Relaxed structures: Fddd Sc2Se3(001) on Fd-3m Si(111)

3 cells of Sc2Se3(001) on 10 of Si(111), with [110] along [1-21]; the film is strained by +2.1% and +0.1% in the plane and −0.4% along its normal. The learned potential PET-MAD placed the film on the substrate, for up to three pairs of terminations. DFT then relaxed up to 6 Å on each side of the interface, with the rest of the substrate held and the rest of the film rigid, and the same atoms of each slab alone.

The interface (10 H, 48 Sc, 72 Se and 160 Si atoms), relaxed in r2SCAN+rVV10:
290
Lattice="0 6.6516 0 -19.2015 0 0 0 0 60.48" pbc="T T F"
H -19.19 0.006 6.549
H -15.35 0.006 6.549
H -11.509 0.006 6.549
H -7.669 0.006 6.549
H -3.829 0.006 6.549
H -17.27 3.332 6.549
H -13.429 3.332 6.549
H -9.589 3.332 6.549
H -5.749 3.332 6.549
H -1.909 3.332 6.549
Si -19.193 0.004 8.043
Si -15.352 0.004 8.043
Si -11.512 0.004 8.043
Si -7.672 0.004 8.043
Si -3.832 0.004 8.043
Si -17.273 3.33 8.043
Si -13.432 3.33 8.043
Si -9.592 3.33 8.043
Si -5.752 3.33 8.043
Si -1.911 3.33 8.043
Si -17.274 1.111 8.799
Si -13.433 1.111 8.799
Si -9.593 1.111 8.799
Si -5.753 1.111 8.799
Si -1.913 1.111 8.799
Si -19.194 4.437 8.799
Si -15.354 4.437 8.799
Si -11.513 4.437 8.799
Si -7.673 4.437 8.799
Si -3.833 4.437 8.799
Si -17.272 1.112 11.148
Si -13.432 1.112 11.148
Si -9.591 1.112 11.148
Si -5.751 1.112 11.148
Si -1.911 1.112 11.148
Si -19.192 4.438 11.148
Si -15.352 4.438 11.148
Si -11.512 4.438 11.148
Si -7.671 4.438 11.148
Si -3.831 4.438 11.148
Si -19.192 2.22 11.927
Si -15.352 2.22 11.927
Si -11.511 2.22 11.927
Si -7.671 2.22 11.927
Si -3.831 2.22 11.927
Si -17.272 5.546 11.927
Si -13.431 5.546 11.927
Si -9.591 5.546 11.927
Si -5.751 5.546 11.927
Si -1.911 5.546 11.927
Si -15.361 2.217 14.274
Si -11.521 2.217 14.274
Si -7.681 2.217 14.274
Si -3.84 2.217 14.274
Si 0 2.217 14.274
Si -17.281 5.543 14.274
Si -13.441 5.543 14.274
Si -9.601 5.543 14.274
Si -5.76 5.543 14.274
Si -1.92 5.543 14.274
Si -15.361 0 15.058
Si -11.521 0 15.058
Si -7.681 0 15.058
Si -3.84 0 15.058
Si 0 0 15.058
Si -17.281 3.326 15.058
Si -13.441 3.326 15.058
Si -9.601 3.326 15.058
Si -5.76 3.326 15.058
Si -1.92 3.326 15.058
Si -15.361 0 17.41
Si -11.521 0 17.41
Si -7.681 0 17.41
Si -3.84 0 17.41
Si 0 0 17.41
Si -17.281 3.326 17.41
Si -13.441 3.326 17.41
Si -9.601 3.326 17.41
Si -5.76 3.326 17.41
Si -1.92 3.326 17.41
Si -17.281 1.109 18.193
Si -13.441 1.109 18.193
Si -9.601 1.109 18.193
Si -5.76 1.109 18.193
Si -1.92 1.109 18.193
Si -15.361 4.434 18.193
Si -11.521 4.434 18.193
Si -7.681 4.434 18.193
Si -3.84 4.434 18.193
Si 0 4.434 18.193
Si -17.281 1.109 20.545
Si -13.441 1.109 20.545
Si -9.601 1.109 20.545
Si -5.76 1.109 20.545
Si -1.92 1.109 20.545
Si -15.361 4.434 20.545
Si -11.521 4.434 20.545
Si -7.681 4.434 20.545
Si -3.84 4.434 20.545
Si 0 4.434 20.545
Si -15.361 2.217 21.329
Si -11.521 2.217 21.329
Si -7.681 2.217 21.329
Si -3.84 2.217 21.329
Si 0 2.217 21.329
Si -17.281 5.543 21.329
Si -13.441 5.543 21.329
Si -9.601 5.543 21.329
Si -5.76 5.543 21.329
Si -1.92 5.543 21.329
Si -15.361 2.217 23.681
Si -11.521 2.217 23.681
Si -7.681 2.217 23.681
Si -3.84 2.217 23.681
Si 0 2.217 23.681
Si -17.281 5.543 23.681
Si -13.441 5.543 23.681
Si -9.601 5.543 23.681
Si -5.76 5.543 23.681
Si -1.92 5.543 23.681
Si -15.361 0 24.465
Si -11.521 0 24.465
Si -7.681 0 24.465
Si -3.84 0 24.465
Si 0 0 24.465
Si -17.281 3.326 24.465
Si -13.441 3.326 24.465
Si -9.601 3.326 24.465
Si -5.76 3.326 24.465
Si -1.92 3.326 24.465
Si -15.335 0.012 26.801
Si -11.544 0.046 26.803
Si -3.827 0 26.836
Si -17.294 3.291 26.801
Si -13.456 3.335 26.792
Si -5.773 3.328 26.819
Si -1.917 3.267 26.845
Si -9.605 3.387 26.831
Si -19.198 6.604 26.825
Si -7.711 6.643 26.832
Si -15.379 4.439 27.511
Si -17.268 1.065 27.566
Si -5.79 1.1 27.564
Si -13.433 1.151 27.643
Si -9.633 1.169 27.556
Si -3.836 4.425 27.57
Si -0.004 4.382 27.616
Si -11.571 4.484 27.56
Si -1.885 1.044 27.71
Si -7.658 4.433 27.699
Si -15.455 4.409 29.822
Si -17.153 0.999 29.89
Si -5.769 1.108 29.902
Si -9.662 1.18 29.893
Si -3.827 4.357 29.907
Si -11.587 4.579 29.899
Si -13.476 1.251 30.035
Si -19.096 4.348 29.977
Si -1.899 0.992 30.141
Si -7.7 4.466 30.124
Si -13.614 5.637 30.625
Si -19.041 2.081 30.693
Si -7.729 2.163 30.729
Si -3.883 2.179 30.708
Si -11.525 2.412 30.72
Si -9.664 5.639 30.671
Si -5.677 5.575 30.728
Si -15.394 2.273 30.824
Si -1.876 5.309 30.764
Si -17.256 5.502 30.861
Se -18.178 1.869 32.928
Sc -16.266 3.879 32.901
Se -14.363 5.875 32.911
Se -8.228 1.468 32.993
Se -11.353 3.577 33.017
Se -1.959 4.018 32.983
Se -5.045 6.16 32.981
Sc -3.484 1.779 33.271
Sc -9.83 5.855 33.289
Sc -16.275 0.511 34.704
Se -14.728 2.694 34.787
Se -17.815 4.992 34.823
Se -11.447 0.393 34.91
Se -1.857 0.588 34.901
Sc -9.813 2.613 34.936
Sc -0.305 2.913 34.933
Sc -13.015 4.75 34.91
Sc -3.476 5.016 34.922
Sc -6.641 0.493 34.961
Se -5.118 2.779 34.969
Se -8.178 4.851 34.965
Se -17.788 1.62 36.605
Se -14.725 6.047 36.589
Sc -16.256 3.832 36.733
Se -8.264 1.535 36.793
Sc -3.445 1.637 36.839
Se -11.408 3.76 36.767
Se -1.909 3.879 36.779
Sc -9.861 5.995 36.845
Se -5.034 6.089 36.785
Sc -16.256 0.495 38.677
Se -11.402 0.5 38.702
Se -1.908 0.491 38.703
Se -14.709 2.709 38.703
Sc -9.855 2.713 38.677
Se -5.002 2.718 38.702
Se -17.802 4.935 38.702
Se -8.309 4.926 38.703
Sc -3.455 4.93 38.677
Sc -13.056 1.602 40.544
Sc -6.656 3.819 40.544
Sc -0.255 6.037 40.544
Se -17.822 1.587 40.581
Se -8.289 1.619 40.58
Sc -3.456 1.605 40.61
Sc -16.257 3.822 40.61
Se -11.421 3.804 40.581
Se -1.888 3.836 40.58
Sc -9.856 6.04 40.61
Se -5.021 6.021 40.581
Se -14.689 6.053 40.58
Sc -16.255 0.496 42.486
Se -11.472 0.54 42.45
Se -1.839 0.454 42.452
Se -14.64 2.671 42.452
Sc -9.854 2.714 42.486
Se -5.072 2.757 42.45
Se -8.24 4.888 42.452
Sc -3.454 4.931 42.486
Se -17.873 4.974 42.45
Se -17.839 1.561 44.437
Sc -13.055 1.604 44.4
Se -8.273 1.65 44.436
Se -11.438 3.779 44.437
Sc -6.654 3.821 44.4
Se -1.873 3.867 44.436
Se -5.038 5.996 44.437
Sc -0.254 6.038 44.4
Se -14.674 6.084 44.436
Sc -16.257 0.492 46.344
Se -11.49 0.509 46.305
Sc -6.657 0.495 46.275
Se -1.821 0.477 46.307
Se -14.622 2.695 46.307
Sc -9.857 2.709 46.344
Se -5.089 2.727 46.305
Sc -0.257 2.712 46.275
Se -17.89 4.944 46.305
Sc -13.058 4.929 46.275
Se -8.221 4.912 46.307
Sc -3.456 4.927 46.344
Se -17.91 1.6 48.183
Sc -13.056 1.602 48.209
Se -8.204 1.608 48.186
Se -11.51 3.817 48.183
Sc -6.656 3.819 48.209
Se -1.803 3.826 48.186
Se -14.604 6.043 48.186
Se -5.109 6.034 48.183
Sc -0.255 6.036 48.209
Sc -6.656 0.494 50.059
Sc -0.256 2.712 50.059
Sc -13.057 4.929 50.059
Se -11.51 0.474 50.155
Se -1.799 0.518 50.156
Se -14.6 2.735 50.156
Se -5.11 2.691 50.155
Se -17.91 4.909 50.155
Se -8.2 4.952 50.156
Se -17.824 1.589 51.957
Se -8.295 1.623 51.954
Se -11.424 3.806 51.957
Se -1.895 3.84 51.954
Se -5.023 6.023 51.957
Se -14.695 6.058 51.954
Sc -13.058 1.609 52.102
Sc -3.461 1.606 52.097
Sc -16.262 3.824 52.097
Sc -6.658 3.826 52.102
Sc -9.861 6.041 52.097
Sc -0.257 6.043 52.102
Sc -6.66 0.499 53.578
Sc -0.26 2.716 53.578
Sc -13.061 4.934 53.578
Se -11.557 0.343 53.946
Se -1.762 0.646 53.941
Se -5.156 2.56 53.946
Se -14.563 2.863 53.941
Se -17.957 4.777 53.946
Se -8.162 5.081 53.941

The strained slab of Fddd Sc2Se3(001) alone (48 Sc and 72 Se atoms), relaxed in r2SCAN+rVV10:
120
Lattice="0 6.6516 0 -19.2015 0 0 0 0 34.56" pbc="T T F"
Se -8.351 1.449 6.783
Se -17.763 1.758 6.783
Se -1.95 3.666 6.783
Se -11.362 3.975 6.783
Se -14.751 5.883 6.783
Se -4.962 6.192 6.783
Sc -3.457 1.604 7.125
Sc -16.258 3.821 7.126
Sc -9.857 6.039 7.126
Sc -16.257 0.496 8.624
Sc -6.656 0.494 8.631
Sc -9.856 2.713 8.624
Sc -0.256 2.712 8.631
Sc -13.057 4.929 8.631
Sc -3.456 4.93 8.623
Se -11.481 0.504 8.763
Se -1.831 0.484 8.762
Se -14.632 2.702 8.762
Se -5.081 2.721 8.763
Se -17.882 4.938 8.763
Se -8.231 4.919 8.762
Se -17.797 1.617 10.564
Se -8.315 1.588 10.564
Se -11.397 3.834 10.564
Se -1.915 3.805 10.564
Se -14.716 6.022 10.564
Se -4.996 6.051 10.564
Sc -3.455 1.602 10.668
Sc -16.256 3.82 10.668
Sc -9.856 6.037 10.668
Sc -16.256 0.494 12.512
Se -11.402 0.498 12.537
Se -1.909 0.489 12.537
Se -14.71 2.707 12.537
Sc -9.856 2.711 12.512
Se -5.002 2.716 12.537
Se -17.803 4.933 12.537
Se -8.309 4.924 12.537
Sc -3.455 4.928 12.512
Se -17.822 1.585 14.416
Sc -13.057 1.6 14.379
Se -8.289 1.617 14.415
Sc -3.456 1.603 14.445
Sc -16.257 3.82 14.445
Se -11.422 3.802 14.416
Sc -6.656 3.817 14.379
Se -1.889 3.834 14.415
Sc -9.857 6.038 14.445
Se -5.021 6.019 14.416
Sc -0.256 6.035 14.379
Se -14.69 6.051 14.415
Sc -16.255 0.494 16.321
Se -11.473 0.538 16.285
Se -1.84 0.452 16.287
Se -14.641 2.669 16.287
Sc -9.855 2.712 16.321
Se -5.072 2.755 16.285
Se -8.24 4.886 16.287
Sc -3.454 4.929 16.321
Se -17.873 4.972 16.285
Sc -13.055 1.602 18.235
Sc -6.655 3.819 18.235
Sc -0.254 6.036 18.235
Se -17.839 1.559 18.271
Se -8.274 1.647 18.271
Se -11.438 3.777 18.271
Se -1.873 3.865 18.271
Se -5.038 5.994 18.271
Se -14.674 6.082 18.271
Se -11.49 0.507 20.14
Sc -6.658 0.493 20.11
Se -1.821 0.475 20.142
Se -14.622 2.692 20.142
Se -5.09 2.725 20.14
Sc -0.257 2.71 20.11
Se -17.891 4.942 20.14
Sc -13.058 4.927 20.11
Se -8.222 4.91 20.142
Sc -16.257 0.49 20.179
Sc -9.857 2.707 20.179
Sc -3.456 4.925 20.179
Se -17.911 1.598 22.018
Sc -13.057 1.6 22.044
Se -8.204 1.606 22.021
Se -11.51 3.815 22.018
Sc -6.656 3.817 22.044
Se -1.804 3.824 22.021
Se -14.605 6.041 22.021
Se -5.11 6.032 22.018
Sc -0.256 6.034 22.044
Sc -6.657 0.492 23.894
Sc -0.256 2.71 23.894
Sc -13.057 4.927 23.894
Se -11.51 0.472 23.99
Se -1.8 0.516 23.991
Se -14.601 2.733 23.991
Se -5.11 2.689 23.99
Se -17.911 4.907 23.99
Se -8.2 4.95 23.991
Se -17.825 1.587 25.792
Se -8.295 1.621 25.789
Se -11.424 3.804 25.792
Se -1.895 3.838 25.789
Se -5.024 6.021 25.792
Se -14.696 6.056 25.789
Sc -13.059 1.607 25.936
Sc -3.461 1.604 25.932
Sc -16.262 3.822 25.932
Sc -6.658 3.824 25.936
Sc -9.861 6.039 25.932
Sc -0.258 6.041 25.936
Sc -6.661 0.497 27.413
Sc -0.26 2.715 27.413
Sc -13.061 4.932 27.413
Se -11.557 0.341 27.78
Se -1.762 0.644 27.776
Se -5.157 2.558 27.78
Se -14.563 2.861 27.776
Se -17.958 4.775 27.78
Se -8.162 5.079 27.776
